Relaxed structures from a DFT study of these cases:
- an O vacancy with 2 N in place of 2 O beside it near the interface of amorphous HfO2 on amorphous InGa3Zn2O8
- an O vacancy near the interface of amorphous HfO2 on amorphous InGa3Zn2O8

They can include metastable forms and reference structures, such as a clean host or a free molecule. Learned potentials proposed many of the starting structures, and made any amorphous part.

A periodic cell (Ga30Hf40In10N2O157Zn20, charge +3, net moment 1 μB), relaxed in r2SCAN:
259
Lattice="11 0 0 0 11 0 0 0 25.96" pbc="T T T"
O 6.318 8.419 0.058
Ga 0.84 4.849 0.208
O 0.594 1.327 0.364
Ga 1.805 9.344 0.545
O 4.516 5.748 0.745
O 4.282 10.985 0.661
O 0.469 8.092 0.869
O 3.442 8.451 0.916
Zn 4.734 1.9 0.96
O 10.248 5.844 0.977
In 9.727 2.409 1.087
O 7.623 9.99 1.314
Zn 7.218 0.873 1.716
O 1.825 5.506 1.685
O 7.181 5.841 1.697
Zn 7.06 7.904 1.795
In 9.824 9.784 1.808
O 1.071 10.373 1.929
Ga 1.405 1.291 2.111
O 6.206 2.592 2.143
Zn 5.712 4.554 2.09
Ga 4.495 9.759 2.088
O 3.153 2.027 2.17
Ga 0.523 6.766 2.288
O 8.953 7.829 2.306
O 9.296 0.796 2.445
O 0.582 3.024 2.381
O 8.871 3.677 2.541
Ga 8.898 5.556 2.514
In 3.479 6.747 2.475
Zn 2.632 3.836 2.708
O 5.243 8.062 2.863
O 5.792 0.05 2.978
O 1.728 7.847 3.167
O 4.255 4.869 3.383
O 3.37 10.157 3.495
Zn 7.559 2.823 3.646
O 10.575 5.793 3.564
Zn 4.073 1.015 3.682
Ga 1.521 9.656 3.723
Ga 0.182 4.062 3.896
O 1.172 0.729 4.048
O 10.332 9.598 3.964
O 8.148 6.033 4.249
In 10.091 0.761 4.493
In 9.062 7.92 4.475
Ga 6.752 10.611 4.469
O 1.909 4.282 4.571
Ga 5.467 7.838 4.723
O 7.109 8.849 4.694
O 8.027 0.939 4.923
O 3.493 6.868 4.867
O 10.245 2.932 5.005
O 6.603 3.522 5.101
Ga 3.499 5.015 5.182
O 3.695 1.931 5.266
Ga 7.217 5.158 5.525
O 1.655 9.329 5.602
O 5.889 6.386 5.732
O 5.891 0.185 5.991
In 1.94 1.115 5.996
Ga 2.786 8.012 6.1
Zn 5.079 2.837 6.177
O 9.743 7.86 6.438
O 4.606 8.623 6.377
O 10.825 0.271 6.541
Zn 0.02 9.276 6.663
Ga 7.483 1.043 6.761
Ga 10.514 3.322 6.775
O 4.103 4.475 6.874
Ga 4.784 10.308 7.132
O 1.132 2.585 7.261
O 10.519 5.078 7.258
O 7.912 5.182 7.262
O 3.084 10.962 7.427
O 9.142 2.242 7.525
Zn 5.66 7.134 7.453
O 6.346 2.274 7.566
Ga 9.128 6.579 7.603
O 2.103 7.379 7.692
O 8.337 10.686 7.78
Zn 0.954 5.85 8.129
Ga 9.949 0.566 8.202
O 7.402 7.583 8.286
In 7.785 3.544 8.576
O 0.444 9.781 8.65
O 5.807 10.341 8.652
Ga 4.177 4.562 8.806
Zn 1.867 2.405 8.948
Ga 7.478 9.366 8.884
Ga 2.257 10.223 8.908
O 4.606 6.496 8.984
O 10.265 6.904 9.148
Zn 5.535 1.391 9.171
O 3.845 2.746 9.175
Ga 2.87 7.302 9.437
O 2.353 5.353 9.491
O 3.544 9.068 9.569
O 6.144 4.48 9.767
O 2.082 0.649 10.017
O 9.964 0.959 10.037
O 7.289 1.901 9.951
Ga 10.767 8.673 10.008
O 8.989 9.294 10.137
In 6.413 6.573 10.246
O 8.965 4.168 10.293
O 1.017 2.936 10.608
Ga 9.659 5.868 10.602
O 1.391 7.81 10.605
O 6.482 8.777 10.566
Ga 4.898 9.796 10.731
O 4.984 0.628 10.883
Ga 8.37 0.906 11.021
Zn 0.558 0.466 11.157
In 3.425 1.892 11.242
Zn 6.996 3.519 11.245
Ga 1.761 4.519 11.153
O 8.261 6.815 11.212
O 3.565 4.013 11.532
O 0.102 5.288 11.587
Ga 8.058 8.744 11.716
In 10.139 3.124 11.841
O 0.131 9.618 11.868
O 5.378 6.439 12.041
O 7.895 10.676 12.274
O 4.487 9.233 12.429
N 7.851 2.328 12.467
Ga 1.19 8.081 12.492
Ga 4.027 5.4 12.594
O 10.82 1.331 12.77
O 2.368 6.389 12.842
O 2.717 0.877 12.907
O 1.432 3.705 13.191
Zn 5.778 7.986 13.233
O 10.681 7.311 13.293
O 7.684 8.235 13.425
Zn 10.278 10.426 13.428
Zn 3.434 10.183 13.642
O 9.814 4.131 13.679
Hf 0.352 5.46 13.77
Hf 7.328 0.758 14.117
Hf 1.455 1.929 14.056
O 2.048 8.644 14.121
N 4.353 5.245 14.445
Zn 8.917 7.307 14.574
O 5.599 2.028 14.689
O 8.893 10.654 14.773
Hf 3.173 7.047 14.858
O 4.977 7.913 15.006
O 0.542 10.932 15.023
O 7.42 4.855 15.062
Hf 5.756 3.949 15.226
O 8.375 2.1 15.279
O 1.694 5.65 15.346
O 6.05 10.608 15.281
O 2.892 2.358 15.503
O 10.107 5.904 15.481
O 3.263 10.511 15.546
O 0.186 2.385 15.622
Hf 9.19 4.018 15.683
Hf 4.512 0.942 16.143
Hf 9.9 0.879 16.076
O 7.931 7.792 16.239
Hf 1.454 9.545 16.211
Hf 6.188 8.867 16.482
O 2.628 7.743 16.679
O 10.933 8.1 16.67
Hf 0.651 6.204 17.043
Hf 1.757 3.041 17.133
O 5.502 4.098 17.132
O 10.936 4.176 17.082
O 8.387 4.443 17.532
O 10.235 10.422 17.466
O 5.892 1.269 17.602
O 5.456 7.242 17.621
O 9.437 1.895 17.835
Hf 9.149 8.545 17.761
O 7.534 9.801 17.846
O 3.46 1.971 17.906
O 4.953 9.769 17.942
O 2.159 10.156 17.915
O 2.159 4.877 18.005
Hf 6.835 5.74 18.015
O 0.979 1.79 18.479
Hf 3.642 8.157 18.496
Hf 5.231 2.876 18.847
O 8.203 6.979 18.791
Hf 9.965 3.73 18.867
O 10.706 5.855 18.882
O 1.634 7.595 19.042
Hf 10.053 0.492 19.221
Hf 6.393 10.994 19.213
Hf 2.637 0.571 19.335
O 6.048 4.824 19.546
O 10.127 8.52 19.562
O 3.802 6.511 19.712
O 6.887 2.146 19.796
Hf 1.749 5.686 19.921
O 4.601 0.988 19.992
O 3.233 9.498 20.123
O 8.355 10.85 20.109
O 8.738 4.614 20.175
O 0.737 10.868 20.185
O 0.647 3.96 20.273
O 9.804 2.16 20.421
O 4.151 3.487 20.463
Hf 9.464 6.56 20.473
Hf 0.942 8.847 20.558
O 6.13 9.799 20.931
O 2.311 1.694 21.122
Hf 4.69 5.366 21.244
Hf 7.578 3.319 21.294
O 0.39 6.848 21.29
O 8.065 7.74 21.361
Hf 0.495 2.361 21.522
O 2.604 5.607 21.762
Hf 8.096 9.686 21.807
Hf 4.357 9.091 21.878
Hf 4.158 2.054 22.023
O 5.286 7.223 22.035
O 10.265 9.519 21.96
O 6.601 4.931 22.05
O 2.277 8.473 22.183
O 9.121 5.702 22.435
O 4.183 0.002 22.524
O 6.185 2.187 22.498
O 8.666 2.848 22.934
O 4.2 4.012 22.934
Hf 7.226 6.704 22.946
O 0.433 3.524 23.128
Hf 1.606 6.796 23.095
O 0.403 0.971 23.221
O 7.186 8.745 23.51
O 8.652 10.815 23.5
Hf 10.658 10.187 23.768
Hf 9.618 4.415 23.892
O 3.133 1.744 24.03
O 0.29 8.223 23.992
O 4.298 8.957 24.034
Hf 7.062 2.21 24.383
O 3.094 6.404 24.431
O 0.294 5.814 24.544
O 5.787 6.001 24.485
Hf 3.885 10.889 24.561
O 6.033 0.342 24.66
Hf 1.23 2.211 24.655
O 8.479 6.526 24.715
Hf 4.109 4.505 24.823
O 1.893 10.286 24.945
O 8.018 3.891 25.102
Hf 7.476 10.008 25.111
O 5.401 3.02 25.403
Hf 10.158 7.367 25.414
Hf 4.625 7.477 25.355
O 10.645 3.507 25.534
O 2.304 3.839 25.486
O 9.561 9.436 25.53
Zn 7.175 5.456 25.798
O 8.142 1.234 25.916

A periodic cell (Ga30Hf40In10N2O157Zn20, charge +4), relaxed in r2SCAN:
259
Lattice="11 0 0 0 11 0 0 0 25.96" pbc="T T T"
O 6.326 8.366 0
O 0.635 1.323 0.347
Ga 0.871 4.812 0.255
Ga 1.833 9.339 0.543
O 4.527 5.726 0.744
O 4.279 10.993 0.672
O 0.569 8.027 0.825
O 3.478 8.456 0.918
Zn 4.777 1.888 1.004
O 10.29 5.806 0.974
In 9.701 2.455 1.059
O 7.698 9.948 1.339
Zn 7.28 0.841 1.723
O 1.855 5.521 1.718
O 7.2 5.866 1.717
Zn 7.102 7.965 1.782
In 9.805 9.819 1.799
O 1.064 10.373 1.907
Ga 1.418 1.318 2.081
Zn 5.718 4.588 2.073
Ga 4.519 9.783 2.102
O 3.175 2.043 2.194
O 6.224 2.64 2.155
O 0.616 3.077 2.322
Ga 0.523 6.789 2.294
O 9.066 7.777 2.313
O 9.352 0.865 2.418
Ga 8.909 5.606 2.535
In 3.479 6.796 2.458
O 8.925 3.72 2.586
Zn 2.663 3.858 2.704
O 5.262 8.086 2.86
O 5.776 0.073 2.994
O 1.714 7.873 3.197
O 4.263 4.934 3.398
O 3.364 10.16 3.495
Zn 7.541 2.881 3.621
O 10.594 5.822 3.586
Zn 4.037 1.016 3.707
Ga 1.507 9.697 3.694
Ga 0.189 4.089 3.836
O 1.188 0.796 4.011
O 10.337 9.66 3.958
O 8.166 6.074 4.3
In 10.095 0.84 4.409
In 9.091 7.967 4.448
Ga 6.77 10.674 4.466
O 1.909 4.281 4.595
Ga 5.509 7.89 4.697
O 7.135 8.914 4.726
O 8.03 1.036 4.867
O 3.491 6.962 4.892
O 10.326 2.98 5.021
Ga 3.461 5.116 5.138
O 6.678 3.529 5.193
O 3.691 1.899 5.339
Ga 7.221 5.212 5.566
O 1.672 9.469 5.594
O 5.875 6.438 5.735
O 5.919 0.31 5.987
In 1.871 1.198 5.995
Zn 5.05 2.931 6.145
Ga 2.816 8.165 6.067
O 10.791 0.324 6.435
O 9.766 7.943 6.423
O 4.625 8.762 6.353
Zn 0.034 9.353 6.626
Ga 7.464 1.314 6.667
Ga 10.507 3.482 6.761
O 4.05 4.553 6.822
Ga 4.739 10.472 7.062
O 10.525 5.211 7.31
O 7.894 5.292 7.328
O 9.058 2.441 7.444
O 0.957 2.511 7.426
Zn 5.64 7.271 7.413
O 3.054 0.071 7.493
O 6.291 2.403 7.632
Ga 9.047 6.736 7.59
O 2.117 7.618 7.71
O 8.263 10.967 7.779
Ga 9.985 0.809 8.012
Zn 0.979 6.099 7.951
O 7.367 7.781 8.177
O 0.43 9.857 8.619
In 7.743 3.653 8.681
Ga 4.2 4.72 8.683
Ga 7.366 9.545 8.664
O 5.693 10.483 8.671
O 4.555 6.695 8.929
Zn 1.93 2.586 9.006
Ga 2.209 10.36 8.97
Zn 5.335 1.514 9.09
O 3.86 2.963 9.246
O 10.103 7.096 9.169
O 2.349 5.553 9.408
Ga 2.843 7.478 9.475
O 6.001 4.617 9.641
O 10.016 1.136 9.826
Ga 10.646 8.811 9.931
O 3.426 9.243 9.869
O 8.775 9.611 10.014
O 1.985 0.787 10.058
O 7.25 2.036 10.149
O 8.943 4.233 10.317
In 6.215 6.64 10.303
Ga 8.398 0.641 10.515
Ga 9.499 5.967 10.56
O 1.255 7.876 10.615
O 6.278 8.826 10.562
O 1.516 3.192 10.819
Ga 4.892 10.033 10.785
O 4.835 0.875 10.899
Ga 1.602 4.983 11.02
Zn 5.997 3.159 11.052
O 8.111 6.97 11.134
Zn 0.457 0.584 11.166
In 3.171 2.021 11.492
O 10.907 5.437 11.574
Ga 7.885 8.837 11.56
O 10.79 9.707 11.767
O 7.749 10.847 12.04
In 9.744 3.302 12.096
O 5.107 6.598 12.06
O 4.577 3.489 12.205
Ga 0.943 8.321 12.417
O 2.329 5.753 12.52
O 10.366 1.355 12.569
Ga 4.116 5.194 12.779
O 4.979 9.979 12.765
O 2.201 0.856 12.96
N 7.553 2.324 13.238
Zn 9.513 10.697 13.178
Zn 5.758 7.982 13.277
O 7.654 8.52 13.348
O 0.68 3.548 13.38
O 10.643 7.465 13.408
O 9.305 4.696 13.584
O 2.343 8.454 13.599
Hf 6.352 0.284 13.746
Hf 0.227 5.507 13.742
Zn 3.195 10.264 13.65
Hf 0.88 1.79 14.241
O 7.485 2.973 14.286
Zn 8.966 7.515 14.469
O 8.216 0.152 14.633
N 4.263 5.224 14.616
O 5.167 1.695 14.791
Hf 3.22 7.016 14.881
O 4.999 7.937 15.017
O 0.106 10.937 15.112
O 9.944 2.331 15.227
O 1.578 5.819 15.212
Hf 5.461 3.807 15.271
O 5.848 10.357 15.407
O 2.89 10.503 15.546
O 2.106 2.386 15.646
Hf 9.018 4.178 15.63
O 10.074 5.865 15.583
O 7.065 4.98 15.669
Hf 9.435 0.655 16.146
O 8.024 7.91 16.093
Hf 1.215 9.599 16.437
Hf 4.469 0.486 16.46
Hf 6.185 8.681 16.547
O 2.569 7.797 16.644
O 10.897 7.999 16.735
O 0.025 3.939 17.005
Hf 0.659 6.106 17.029
O 5.161 3.876 17.169
Hf 1.846 3.031 17.462
O 10.269 10.288 17.481
O 8.425 4.213 17.587
O 5.429 7.144 17.642
O 5.981 1.151 17.668
O 4.781 9.757 17.745
Hf 6.788 5.522 17.83
Hf 9.125 8.396 17.821
O 9.28 1.675 17.878
O 7.514 9.702 17.911
O 3.452 1.737 17.958
O 2.206 4.977 17.975
O 2.076 10.103 18.047
Hf 3.578 8.081 18.508
O 0.869 1.67 18.569
O 8.163 6.787 18.65
Hf 9.981 3.562 18.819
O 10.69 5.729 18.832
Hf 5.266 2.75 18.909
O 1.619 7.56 19.077
Hf 10.151 0.393 19.267
Hf 6.537 10.99 19.35
Hf 2.701 0.425 19.509
O 6.078 4.663 19.451
O 10.088 8.396 19.593
O 3.796 6.442 19.709
O 6.961 2.045 19.856
O 4.676 0.91 20.05
Hf 1.742 5.647 19.951
O 0.768 3.837 20.146
O 3.356 9.437 20.115
O 8.813 4.466 20.17
O 8.444 10.775 20.171
O 0.787 10.748 20.296
O 9.853 2.067 20.44
Hf 9.43 6.415 20.45
O 4.145 3.41 20.467
Hf 0.881 8.733 20.647
O 6.188 9.743 20.97
O 2.351 1.626 21.159
Hf 4.703 5.296 21.223
Hf 7.631 3.253 21.346
O 0.363 6.714 21.291
O 8.061 7.637 21.317
Hf 0.533 2.326 21.536
O 2.62 5.533 21.762
Hf 4.403 9.019 21.916
Hf 8.153 9.576 21.862
O 6.611 4.874 21.991
O 5.297 7.15 22.034
O 10.295 9.401 21.995
Hf 4.206 2.017 22.088
O 2.303 8.371 22.142
O 9.101 5.605 22.401
O 6.219 2.134 22.519
O 4.204 10.951 22.532
O 4.239 3.98 22.936
Hf 7.24 6.633 22.948
O 8.694 2.806 22.989
O 0.462 3.518 23.097
Hf 1.64 6.705 23.131
O 0.426 0.943 23.215
O 7.246 8.659 23.515
O 8.71 10.729 23.516
Hf 10.711 10.144 23.8
Hf 9.629 4.406 23.931
O 3.174 1.715 24.033
O 0.352 8.174 23.994
O 4.295 8.912 24.034
Hf 7.099 2.175 24.433
O 3.131 6.348 24.417
O 0.325 5.766 24.547
O 5.824 5.941 24.484
Hf 3.921 10.85 24.575
O 6.067 0.282 24.677
Hf 1.261 2.195 24.652
O 8.552 6.44 24.685
Hf 4.147 4.47 24.837
O 1.908 10.267 24.931
O 8.052 3.864 25.158
Hf 7.511 9.958 25.169
O 5.424 2.98 25.416
Hf 10.21 7.333 25.424
Hf 4.67 7.443 25.372
O 10.685 3.48 25.516
O 2.333 3.814 25.503
O 9.627 9.391 25.534
Zn 7.221 5.457 25.826
O 8.196 1.22 25.886

A periodic cell (Ga30Hf40In10N2O157Zn20, charge +4), relaxed in r2SCAN:
259
Lattice="11 0 0 0 11 0 0 0 25.96" pbc="T T T"
O 6.374 8.381 0.019
O 0.661 1.366 0.291
Ga 0.897 4.884 0.263
Ga 1.861 9.379 0.532
O 4.295 0.049 0.683
O 4.529 5.778 0.742
O 0.697 7.975 0.695
O 10.282 5.861 0.938
O 3.51 8.507 0.932
Zn 4.78 1.949 1.013
In 9.678 2.535 1.031
O 7.694 9.987 1.375
O 1.854 5.586 1.746
O 7.236 5.957 1.681
Zn 7.282 0.887 1.756
Zn 7.152 8.024 1.812
In 9.808 9.92 1.805
O 1.037 10.407 1.867
Ga 1.401 1.386 2.042
Zn 5.749 4.66 2.036
Ga 4.548 9.829 2.103
O 3.165 2.103 2.174
O 6.215 2.703 2.174
O 0.618 3.149 2.279
Ga 0.482 6.872 2.265
O 9.187 7.867 2.312
O 9.384 0.946 2.411
Ga 8.924 5.638 2.513
In 3.458 6.875 2.47
O 8.882 3.769 2.558
Zn 2.703 3.922 2.697
O 5.303 8.142 2.847
O 5.774 0.124 3.016
O 1.646 7.959 3.2
O 4.31 4.992 3.382
O 3.354 10.196 3.46
Zn 7.55 2.891 3.629
O 10.582 5.862 3.563
Zn 4.004 1.049 3.685
Ga 1.485 9.792 3.681
Ga 0.239 4.154 3.807
O 1.203 0.862 3.983
O 10.362 9.757 3.988
O 8.13 6.173 4.231
In 10.115 0.906 4.422
In 9.147 8.031 4.449
Ga 6.756 10.714 4.494
O 1.938 4.413 4.572
Ga 5.555 7.927 4.68
O 7.173 8.963 4.73
O 8.011 1.107 4.789
O 3.536 7.068 4.794
O 10.31 3.041 4.94
Ga 3.521 5.212 5.108
O 3.672 1.962 5.297
O 6.745 3.521 5.282
Ga 7.222 5.272 5.49
O 1.758 9.646 5.604
O 5.857 6.463 5.725
O 5.915 0.371 6.025
In 1.925 1.166 6.03
Ga 2.897 8.296 5.981
Zn 5.04 2.953 6.101
O 4.703 8.81 6.341
O 9.83 8.031 6.417
O 10.855 0.408 6.492
Ga 7.451 1.427 6.589
Ga 10.496 3.546 6.673
Zn 0.118 9.426 6.664
O 4.106 4.586 6.765
O 10.563 5.3 7.138
O 7.947 5.391 7.201
Ga 4.911 10.434 7.224
O 8.99 2.559 7.335
O 1 2.663 7.305
Zn 5.755 7.333 7.424
O 8.312 0.013 7.51
O 2.25 7.545 7.538
O 3.255 0.182 7.602
Zn 1.171 5.989 7.633
Ga 9.156 6.767 7.561
O 6.279 2.382 7.743
Ga 9.89 0.947 7.976
O 7.485 7.795 8.176
In 7.643 3.827 8.505
Ga 7.647 9.592 8.509
Ga 4.138 4.743 8.633
O 0.709 9.64 8.578
O 5.894 10.174 8.784
O 4.594 6.749 8.922
Zn 5.017 1.727 8.991
Zn 1.682 2.657 9.027
Ga 2.318 10.46 9.038
O 2.378 5.448 9.131
O 10.134 7.032 9.19
O 3.639 3.061 9.264
Ga 2.892 7.525 9.329
O 5.943 4.611 9.554
O 9.983 1.345 9.73
Ga 10.704 8.723 9.815
O 9.029 9.668 9.754
O 3.423 9.252 9.92
O 8.93 4.245 10.048
O 1.807 0.865 10.054
In 6.14 6.66 10.363
O 4.575 0.811 10.523
Ga 9.414 5.953 10.563
O 1.509 7.331 10.616
O 7.438 1.536 10.826
O 1.278 3.33 10.793
Ga 1.528 5.247 10.78
Ga 4.984 10.071 10.811
Ga 9.056 0.195 10.872
O 8.062 6.978 11.138
O 6.014 8.605 11.166
In 3.074 2.024 11.421
N 7.709 2.593 11.422
Zn 6.121 3.832 11.478
O 10.817 5.312 11.515
O 0.149 9.4 11.513
Zn 0.793 0.221 11.568
In 10.155 3.079 11.575
O 5.571 5.677 12.151
Ga 7.6 8.506 12.164
O 8.162 10.242 12.223
O 10.141 1.033 12.291
O 4.461 3.223 12.358
Ga 1.112 8.018 12.362
O 2.248 5.539 12.462
Ga 3.92 4.924 12.843
O 5.021 10.651 12.807
O 2.086 0.81 12.931
O 9.358 4.169 13.292
O 10.78 7.226 13.349
O 0.791 3.237 13.539
O 2.538 8.388 13.494
Zn 3.277 10.279 13.604
Zn 9.466 10.653 13.59
Hf 0.239 5.209 13.653
O 7.67 7.794 13.818
Zn 6.224 6.432 14.057
Hf 6.132 0.616 14.201
O 7 2.56 14.389
Hf 0.907 1.587 14.579
N 4.26 5.264 14.61
Zn 9.242 7.233 14.773
O 7.95 10.937 14.843
Hf 3.28 7.08 14.92
O 5.143 7.858 14.982
O 10.878 10.626 14.995
Hf 8.635 3.724 15.112
O 1.553 5.894 15.129
O 4.651 1.724 15.178
Hf 5.371 3.692 15.242
O 6.983 5.032 15.291
O 9.861 2.024 15.382
O 9.982 5.421 15.363
O 2.553 10.711 15.373
O 5.483 10.38 15.604
O 1.857 2.304 16.085
Hf 9.256 0.267 16.343
O 7.917 7.303 16.45
O 10.808 7.892 16.443
Hf 6.316 8.664 16.472
Hf 1.277 9.587 16.476
O 2.712 8.018 16.638
Hf 4.165 0.441 16.752
Hf 0.441 5.845 16.841
O 5.341 3.99 17.145
O 10.912 3.901 17.262
O 8.255 3.995 17.266
O 8.048 9.729 17.354
O 10.686 10.323 17.546
O 5.447 7.186 17.573
O 5.826 1.201 17.745
Hf 6.874 5.617 17.666
Hf 1.692 3.074 17.911
O 2.091 5.125 17.892
Hf 9.31 8.157 17.86
O 2.599 10.382 17.876
O 8.976 1.279 18.033
O 5.225 9.707 18.052
O 3.398 1.908 18.265
Hf 3.734 8.191 18.522
Hf 9.59 3.14 18.574
O 0.505 1.72 18.741
O 10.662 6.3 18.691
Hf 5.343 2.924 18.91
O 8.135 6.804 18.885
O 1.718 7.908 19.158
Hf 6.444 0.088 19.421
Hf 10.149 0.14 19.444
O 6.049 4.886 19.363
O 3.784 6.507 19.625
O 10.077 8.88 19.578
Hf 2.863 0.401 19.716
O 7.025 2.218 19.844
Hf 1.734 5.889 19.827
O 8.847 4.369 19.95
O 0.875 3.98 20.005
O 4.802 1.005 20.227
O 3.58 9.517 20.163
O 8.296 10.777 20.205
O 0.993 10.733 20.286
Hf 9.407 6.26 20.431
O 4.226 3.483 20.49
O 9.786 1.981 20.573
Hf 0.842 8.787 20.781
Hf 4.72 5.366 21.135
O 6.203 9.758 21.063
O 2.393 1.759 21.18
O 0.306 6.778 21.249
Hf 0.552 2.502 21.401
Hf 7.765 3.307 21.435
O 8.291 7.626 21.462
O 2.605 5.633 21.66
O 6.601 4.902 21.928
Hf 8.141 9.598 21.911
O 5.341 7.182 22.025
Hf 4.466 9.067 21.99
O 10.299 9.666 21.965
Hf 4.261 2.125 22.137
O 2.35 8.409 22.156
O 9.026 5.296 22.262
O 6.272 2.212 22.543
O 4.17 0.019 22.555
O 4.238 4.084 22.929
Hf 7.224 6.627 22.921
O 0.454 3.601 23.036
O 8.701 2.777 23.141
Hf 1.685 6.721 23.11
O 0.458 1.028 23.186
O 7.22 8.667 23.542
O 8.692 10.756 23.565
Hf 10.721 10.268 23.821
O 0.291 8.238 23.868
Hf 9.645 4.429 23.981
O 3.216 1.807 24.073
O 4.33 8.976 24.089
O 3.176 6.416 24.387
Hf 7.119 2.201 24.483
O 0.36 5.823 24.522
O 5.868 5.977 24.495
Hf 1.275 2.273 24.601
O 8.636 6.391 24.554
Hf 3.916 10.917 24.593
O 6.073 0.321 24.685
Hf 4.164 4.522 24.84
O 1.919 10.296 24.913
Hf 7.509 9.993 25.193
O 8.114 3.862 25.294
O 5.443 3.043 25.431
Hf 10.24 7.406 25.366
Hf 4.708 7.486 25.398
O 10.739 3.53 25.511
O 2.346 3.903 25.49
O 9.652 9.434 25.564
Zn 7.277 5.505 25.804
O 8.199 1.215 25.919
